Relaxed structures from a DFT study of gaseous GeH2(C2H4); name: (ethylene)dihydridogermanium

They can include metastable forms and fragments. An ion may have rearranged or come apart. Learned potentials proposed many of the starting structures.

The neutral form of GeH2(C2H4) (2 C, 1 Ge and 6 H atoms, singlet), relaxed in ωB97X-D3(BJ):
9
pbc="F F F"
Ge 0.701 -0.554 1.276
H -0.526 0.097 2.009
H 0.013 -1.899 0.845
C -0.676 0.171 -0.608
C 0.641 0.554 -0.653
H -1.012 -0.74 -1.085
H -1.433 0.815 -0.179
H 1.356 0.005 -1.254
H 0.937 1.552 -0.351

The cation of GeH2(C2H4) (2 C, 1 Ge and 6 H atoms, charge +1, doublet), relaxed in ωB97X-D3(BJ):
9
pbc="F F F"
Ge 0.108 -0.594 1.066
H -0.158 0.21 2.315
H 0.474 -2.057 0.987
C -0.752 0.183 -0.668
C 0.629 0.529 -0.606
H -1.077 -0.652 -1.282
H -1.507 0.906 -0.37
H 1.357 -0.041 -1.178
H 0.927 1.517 -0.265

The anion of GeH2(C2H4) (2 C, 1 Ge and 6 H atoms, charge -1, doublet), relaxed in ωB97X-D3(BJ):
9
pbc="F F F"
Ge 0.44 -0.735 1.504
H -0.898 0.032 1.954
H -0.346 -1.956 0.819
C -0.491 0.444 -1.031
C 0.74 0.361 -0.263
H -0.83 -0.43 -1.581
H -1.274 1.123 -0.701
H 1.546 -0.171 -0.779
H 1.113 1.332 0.078

The neutral form of GeH(C2H4) (2 C, 1 Ge and 5 H atoms, doublet), relaxed in ωB97X-D3(BJ):
8
pbc="F F F"
Ge 0.602 -1.134 1.109
H -0.934 -1.55 1.175
C 0.177 -0.065 -0.844
C -0.028 0.843 0.192
H -0.655 -0.601 -1.283
H 1.114 -0.071 -1.39
H 0.748 1.55 0.464
H -1.023 1.028 0.577

The cation of GeH(C2H4) (2 C, 1 Ge and 5 H atoms, charge +1, singlet), relaxed in ωB97X-D3(BJ):
8
pbc="F F F"
Ge 0.106 -1.621 0.748
H -0.765 -0.736 1.732
C 0.48 -0.044 -0.798
C -0.27 0.732 0.045
H 0.036 -0.508 -1.677
H 1.568 0.004 -0.784
H 0.19 1.344 0.815
H -1.345 0.831 -0.08

The anion of GeH(C2H4) (2 C, 1 Ge and 5 H atoms, charge -1, singlet), relaxed in ωB97X-D3(BJ):
8
pbc="F F F"
Ge 0.87 -0.924 0.967
H -0.503 -1.68 1.368
C 0.145 -0.211 -0.8
C -0.067 0.771 0.329
H -0.745 -0.665 -1.23
H 0.873 0.072 -1.56
H 0.522 1.686 0.293
H -1.095 0.952 0.632
